Relaxed crystal structures

Rb2TlScI6 (Fm-3m), relaxed in HSEsol:
{"group": "Fm-3m", "cell": {"a": 12.238}, "sites": [["Rb", "8c", 0.25, 0.25, 0.25], ["Tl", "4a", 0, 0, 0], ["Sc", "4b", 0.5, 0.5, 0.5], ["I", "24e", 0.2674, 0, 0]]}

Tl2HfI6 (Fm-3m), relaxed in HSEsol:
{"group": "Fm-3m", "cell": {"a": 11.217}, "sites": [["Tl", "8c", 0.25, 0.25, 0.25], ["Hf", "4a", 0, 0, 0], ["I", "24e", 0.2501, 0, 0]]}

Cs2TlYI6 (Fm-3m), relaxed in HSEsol:
{"group": "Fm-3m", "cell": {"a": 12.562}, "sites": [["Cs", "8c", 0.25, 0.25, 0.25], ["Tl", "4a", 0, 0, 0], ["Y", "4b", 0.5, 0.5, 0.5], ["I", "24e", 0.2628, 0, 0]]}

Cs2TlAcI6 (Fm-3m), relaxed in HSEsol:
{"group": "Fm-3m", "cell": {"a": 13.03}, "sites": [["Cs", "8c", 0.25, 0.25, 0.25], ["Tl", "4a", 0, 0, 0], ["Ac", "4b", 0.5, 0.5, 0.5], ["I", "24e", 0.2545, 0, 0]]}

CsTlI2 (Fm-3m), relaxed in HSEsol:
{"group": "Fm-3m", "cell": {"a": 8.658}, "sites": [["Tl", "4a", 0, 0, 0], ["Cs", "4b", 0.5, 0.5, 0.5], ["I", "8c", 0.25, 0.25, 0.25]]}

Cs7TlI8 (Fm-3m), no spin, relaxed in HSEsol:
{"group": "Fm-3m", "cell": {"a": 15.156}, "sites": [["Tl", "4a", 0, 0, 0], ["Cs", "4b", 0.5, 0.5, 0.5], ["Cs", "24d", 0, 0.25, 0.25], ["I", "24e", 0.2398, 0, 0], ["I", "8c", 0.25, 0.25, 0.25]]}

Cs3TlAt2I2 (Fm-3m), relaxed in HSEsol:
{"group": "Fm-3m", "cell": {"a": 17.947}, "sites": [["Tl", "4a", 0, 0, 0], ["Tl", "4b", 0.5, 0.5, 0.5], ["Tl", "8c", 0.25, 0.25, 0.25], ["Cs", "24d", 0, 0.25, 0.25], ["Cs", "24e", 0.2453, 0, 0], ["I", "32f", 0.1244, 0.1244, 0.1244], ["At", "32f", 0.3746, 0.3746, 0.3746]]}

Cs2TlLaI6 (Fm-3m), relaxed in HSEsol:
{"group": "Fm-3m", "cell": {"a": 12.839}, "sites": [["Cs", "8c", 0.25, 0.25, 0.25], ["Tl", "4a", 0, 0, 0], ["La", "4b", 0.5, 0.5, 0.5], ["I", "24e", 0.2576, 0, 0]]}

Cs2TlLuI6 (Fm-3m), relaxed in HSEsol:
{"group": "Fm-3m", "cell": {"a": 12.473}, "sites": [["Cs", "8c", 0.25, 0.25, 0.25], ["Tl", "4a", 0, 0, 0], ["Lu", "4b", 0.5, 0.5, 0.5], ["I", "24e", 0.2644, 0, 0]]}
